Relaxed structures: amorphous C89N6Si5 at 2.926 g/cm³

A learned potential made each cell by melting and quenching, and DFT then relaxed it at 0 K.

A cell of the glass, at a fixed density (C89N6Si5), relaxed in r2SCAN+rVV10:
100
Lattice="9.0207 0 0 0 9.0207 0 0 0 9.0207" pbc="T T T"
C 7.907 1.809 0.061
C 1.528 3.844 0.086
C 4.54 5.013 0.248
C 0.391 1.484 0.335
C 7.049 5.609 0.307
C 1.371 6.85 0.418
C 3.657 8.075 0.525
C 7.573 3.201 0.551
C 3.63 1.754 0.663
C 2.862 6.814 0.691
C 6.91 0.906 0.843
C 0.718 8.145 0.873
C 5.027 8.47 1.001
C 8.317 7.697 1.171
C 3.975 0.458 1.413
C 1.211 4.313 1.38
C 4.073 4.261 1.426
C 3.854 2.877 1.561
C 1.178 5.785 1.568
C 7.307 8.638 1.674
C 0.75 1.252 1.776
C 6.925 3.057 1.788
C 6.969 5.512 1.921
C 6.007 7.84 1.896
N 6.574 1.759 2.014
C 1.15 8.968 2.028
C 2.556 6.285 2.139
C 5.951 6.517 2.308
Si 8.618 6.256 2.384
C 3.564 5.214 2.512
C 1.053 3.595 2.597
C 6.724 4.179 2.632
N 3.929 0.878 2.831
C 0.945 2.21 2.757
C 3.799 2.264 2.85
C 4.795 6.005 3.003
C 1.673 8.509 3.232
Si 7.012 0.501 3.268
C 2.333 7.249 3.364
C 3.082 4.483 3.794
C 1.552 4.109 3.949
C 3.831 3.139 3.956
C 6.51 3.985 4.001
C 1.229 1.781 4.102
N 8.721 6.254 4.116
Si 4.905 0.127 4.32
C 4.816 5.758 4.321
C 1.542 0.398 4.356
N 8.067 8.571 4.523
C 7.163 2.831 4.743
C 2.688 6.847 4.659
C 7.928 7.195 4.719
C 6.97 1.481 4.808
C 3.438 5.54 4.849
C 1.579 2.905 4.855
C 5.739 4.901 5.013
Si 0.234 4.917 5.111
C 4.325 2.789 5.19
C 7.323 0.189 5.644
C 4.516 1.448 5.622
C 6.938 6.91 5.579
C 1.879 9.015 5.619
C 8.026 3.528 5.668
C 2.532 7.735 5.807
C 6.153 8.106 5.807
C 4.841 3.957 5.97
C 1.877 3.088 6.246
C 6.417 5.677 6.191
C 3.601 4.97 6.266
C 7.102 4.405 6.664
N 0.163 5.404 6.83
C 1.397 0.687 6.851
C 5.071 1.254 6.89
C 8.573 2.805 6.937
C 5.927 3.502 6.907
C 2.535 4.149 6.886
C 3.098 7.392 7.043
C 0.995 2.256 7.096
C 7.827 0.239 7.184
C 5.741 7.851 7.218
C 6.09 2.216 7.297
C 3.865 6.127 7.256
C 5.396 6.32 7.386
N 0.23 8.808 7.445
C 8.315 4.305 7.543
C 7.574 1.76 7.602
C 4.897 0.044 7.723
Si 0.35 6.778 7.838
C 2.263 0.439 8.12
C 6.91 8.218 8.129
C 3.435 8.506 8.065
C 2.339 4.566 8.231
C 1.366 2.454 8.617
C 3.34 5.622 8.631
C 2.651 1.697 8.75
C 5.662 5.58 8.733
C 0.841 0.129 8.788
C 7.853 4.386 8.928
C 7.759 7.051 8.865
C 5.901 0.079 8.964

A cell of the glass, at a fixed density (C89N6Si5), relaxed in r2SCAN+rVV10:
100
Lattice="9.0207 0 0 0 9.0207 0 0 0 9.0207" pbc="T T T"
C 2.605 1.439 0.296
Si 6.55 1.216 0.44
C 2.722 4.288 0.442
C 8.827 6.22 0.413
C 7.85 3.722 0.646
C 0.203 2.981 0.789
C 1.225 4.267 0.789
N 6.211 7.365 0.843
C 4.77 0.791 0.967
Si 4.462 7.836 0.981
N 2.768 7.402 1.111
C 5.043 4.22 1.176
C 3.665 4.471 1.505
C 2.253 1.576 1.64
C 0.251 6.401 1.758
N 0.096 2.352 2.116
C 7.4 3.86 2.063
C 0.928 1.293 2.17
C 5.994 4.288 2.219
C 0.8 4.96 2.153
C 4.474 1.402 2.297
Si 1.584 7.616 2.259
C 6.893 1.301 2.538
Si 6.735 7.439 2.514
C 3.169 1.795 2.729
N 4.923 7.532 2.683
C 0.858 0.125 2.831
C 7.788 2.492 2.78
C 3.303 4.795 2.839
C 8.325 4.759 2.825
C 8.211 6.266 2.843
C 5.547 1.603 3.12
C 1.883 5.101 3.228
C 7.412 0.035 3.35
C 5.644 4.686 3.508
C 1.646 6.531 3.695
C 4.285 4.835 3.871
C 4.411 7.918 3.853
C 8.906 8.999 3.93
C 0.117 6.467 4.042
C 2.909 2.189 4.129
C 7.917 2.829 4.312
C 8.028 4.388 4.297
C 5.375 1.853 4.5
C 6.603 4.768 4.549
C 1.556 4.529 4.597
C 6.69 8.566 4.562
C 1.679 3.041 4.793
C 8.935 7.719 4.774
C 5.372 8.354 4.81
C 0.444 1 4.924
C 0.194 2.403 4.921
C 3.476 7.57 4.92
C 0.156 5.226 5.006
C 2.268 6.77 5.046
C 3.981 1.895 5.076
C 6.599 2.163 5.198
C 3.959 4.847 5.265
C 7.598 7.902 5.382
C 2.586 5.18 5.569
C 6.214 4.595 5.845
C 1.014 7.368 5.816
C 1.359 0.697 5.932
C 4.503 7.866 5.859
C 4.877 4.55 6.302
C 0.279 2.987 6.381
C 1.701 3.117 6.372
C 0.397 6.13 6.449
C 3.595 1.607 6.453
C 7.244 7.354 6.52
C 6.578 1.962 6.585
C 1.305 8.538 6.601
C 2.129 1.704 6.803
C 7.174 4.295 6.867
C 2.251 4.547 6.962
C 8.187 6.526 7.187
C 4.851 7.636 7.179
C 5.805 1.214 7.507
N 8.7 2.634 7.506
C 7.296 2.926 7.455
C 1.326 5.589 7.532
C 6.215 7.604 7.455
C 4.418 1.278 7.557
C 7.618 5.254 7.662
C 4.591 4.26 7.767
C 1.294 8.723 8.048
C 3.214 4.352 8.121
C 1.622 1.261 8.237
N 4.047 7.449 8.226
Si 2.373 7.207 8.461
C 0.253 1.924 8.642
C 8.283 7.277 8.551
C 8.912 8.609 8.577
C 6.805 7.407 8.703
C 0.634 5.179 8.774
C 8.329 0.737 8.94
C 3.91 1.199 8.91
C 6.735 3.045 8.867
C 5.464 3.879 8.864
C 8.187 4.959 8.925

A cell of the glass, at a fixed density (C89N6Si5), relaxed in r2SCAN+rVV10:
100
Lattice="9.0207 0 0 0 9.0207 0 0 0 9.0207" pbc="T T T"
C 7.443 5.495 0.028
C 5.41 4.275 0.1
C 1.173 5.254 0.097
Si 3.836 1.093 0.17
C 8.098 7.971 0.247
C 7.092 8.955 0.184
C 7.797 1.272 0.343
C 1.147 1.915 0.541
Si 2.606 6.473 0.623
C 0.168 0.892 0.685
C 4.232 7.495 0.797
C 0.345 8.538 0.771
C 8.011 4.606 0.905
C 0.36 4.739 1.218
N 1.571 7.899 1.192
N 5.03 1.669 1.313
C 2.401 1.826 1.332
Si 7.159 2.978 1.424
C 3.097 3.178 1.365
C 5.507 3.945 1.503
C 4.958 7.85 1.841
C 4.484 2.934 1.875
N 3.079 5.516 1.953
C 0.964 4.15 2.254
C 2.448 4.245 2.323
Si 5.477 0.452 2.431
C 5.516 5.06 2.494
C 2.283 1.356 2.801
C 4.199 5.757 2.846
Si 2.077 8.445 2.797
C 4.73 7.163 3.074
C 6.991 0.154 3.258
C 7.212 2.566 3.265
C 4.461 2.781 3.341
C 6.462 5.512 3.348
C 0.994 1.887 3.433
C 0.511 3.376 3.508
C 7.794 1.19 3.558
N 3.471 1.614 3.624
C 7.231 7.82 3.558
C 0.132 0.895 3.808
C 5.818 2.569 3.811
C 2.651 4.186 3.846
C 7.723 5.051 3.775
C 6.053 6.907 3.847
C 8.489 7.403 3.803
C 4.35 0.485 3.927
C 3.811 8.057 3.884
C 0.574 8.416 3.949
C 8.063 3.59 4.014
C 3.676 5.202 4.148
C 8.677 6.008 4.082
C 3.947 3.785 4.379
C 1.338 4.176 4.52
C 0.927 5.61 4.525
C 1.846 6.515 4.918
C 1.446 7.901 5.118
C 4.963 0.996 5.183
C 5.583 2.356 5.218
C 4.091 7.348 5.249
C 3.224 6.086 5.297
C 5.566 7.019 5.265
C 7.873 3.263 5.531
C 4.379 3.4 5.766
C 1.264 3.599 5.917
C 2.043 2.308 5.994
C 6.781 2.515 5.992
N 0.203 0.933 6.146
C 1.552 1.081 6.093
C 2.236 8.79 6.064
C 3.73 8.373 6.341
C 4.764 0.433 6.355
C 8.901 3.421 6.437
C 6.245 6.496 6.448
N 7.745 8.217 6.442
C 3.222 2.872 6.619
C 8.948 8.761 6.586
C 3.236 5.388 6.69
C 1.126 7.968 6.654
C 2.288 4.184 6.892
C 4.557 4.608 6.895
C 7.411 7.11 7.028
C 6.731 1.807 7.174
C 5.736 5.443 7.175
C 5.726 0.783 7.376
C 1.424 6.859 7.465
C 3.733 7.704 7.579
C 8.79 2.874 7.742
C 2.874 6.538 7.732
C 3.715 2.516 8.012
C 7.738 2.032 8.09
C 4.398 3.846 8.241
C 0.524 6.207 8.217
C 1.837 4.024 8.363
C 8.109 6.674 8.411
C 5.824 8.946 8.441
C 6.228 5.126 8.462
C 0.925 2.86 8.572
C 4.507 8.238 8.64
C 3.109 3.579 8.938

A cell of the glass, at a fixed density (C89N6Si5), relaxed in r2SCAN+rVV10:
100
Lattice="9.0207 0 0 0 9.0207 0 0 0 9.0207" pbc="T T T"
C 7.15 1.314 0.026
C 3.272 6.596 0.041
C 3.837 3.325 0.308
C 6.563 0.119 0.51
N 2.244 1.061 0.526
C 5.003 2.494 0.534
C 6.795 7.596 0.497
C 2.408 7.622 0.798
C 0.022 7.927 0.935
C 1.575 4.111 0.961
C 8.085 4.609 1.007
C 5.489 6.974 1.05
C 0.231 2.157 1.072
C 5.267 0.229 1.18
C 2.89 3.594 1.368
C 1.107 7.24 1.418
C 4.837 1.526 1.542
C 7.832 7.595 1.452
C 1.326 1.416 1.623
C 0.229 3.654 1.561
C 5.677 5.581 1.603
C 6.923 4.775 1.729
C 4.84 8.002 1.969
C 3.261 7.95 2.122
C 0.948 6.353 2.442
C 3.282 3 2.577
C 4.184 1.879 2.659
C 7.678 7.05 2.712
C 4.995 5.319 2.787
C 1.486 0.872 2.915
C 2.05 5.733 2.954
C 7.003 4.34 3.064
C 2.705 0.006 3.201
C 0.363 3.792 3.187
C 3.044 6.825 3.227
C 8.77 6.278 3.283
C 5.327 7.706 3.401
C 8.297 4.748 3.619
C 4.374 6.341 3.63
C 6.74 7.341 3.627
C 3.973 0.881 3.735
C 1.701 4.497 3.733
C 5.807 4.562 3.683
C 2.69 3.411 3.753
C 0.698 1.238 4.085
C 0.121 2.59 4.161
C 2.549 7.95 4.308
C 4.921 8.818 4.319
C 8.971 6.913 4.696
C 2.736 2.658 4.865
C 7.42 7.395 4.948
C 3.651 1.578 5.032
C 5.467 4.619 5.11
C 8.218 4.622 5.102
C 4.261 5.766 5.066
C 1.175 7.926 5.128
C 1.561 4.965 5.211
C 0.752 0.367 5.263
C 8.557 3.164 5.261
C 3.851 8.273 5.282
Si 6.457 0.147 5.557
C 2.811 5.636 5.592
C 0.251 5.655 5.569
Si 5.06 2.852 5.821
C 6.919 4.935 5.863
C 6.622 1.89 5.966
C 4.255 7 6.004
C 3.577 0.53 6.056
C 6.941 6.516 6.082
Si 2.007 3.491 6.225
C 7.9 2.634 6.486
C 2.804 6.628 6.504
C 0.549 0.63 6.621
C 5.623 7.014 6.695
C 1.409 7.396 6.675
N 3.621 3.44 7.04
C 7.195 3.901 7.023
C 0.252 6.309 6.972
N 5.875 8.412 7.004
N 7.885 6.879 7.158
N 3.591 0.718 7.395
C 0.023 1.844 7.355
N 1.272 2.618 7.46
C 1.092 8.626 7.561
C 6.301 3.715 8.042
C 5.644 6.18 7.964
Si 2.774 2.093 8.229
C 3.935 4.346 8.233
C 5.332 4.772 8.162
C 0.412 5.499 8.235
Si 4.792 8.797 8.259
C 7.194 6.492 8.391
C 2.902 5.415 8.549
C 8.664 1.348 8.817
C 1.551 4.949 8.843
C 4.661 7.004 8.828
C 6.211 2.485 8.859
C 8.193 5.398 8.881
C 0.299 8.864 8.89
C 1.819 8.875 8.953
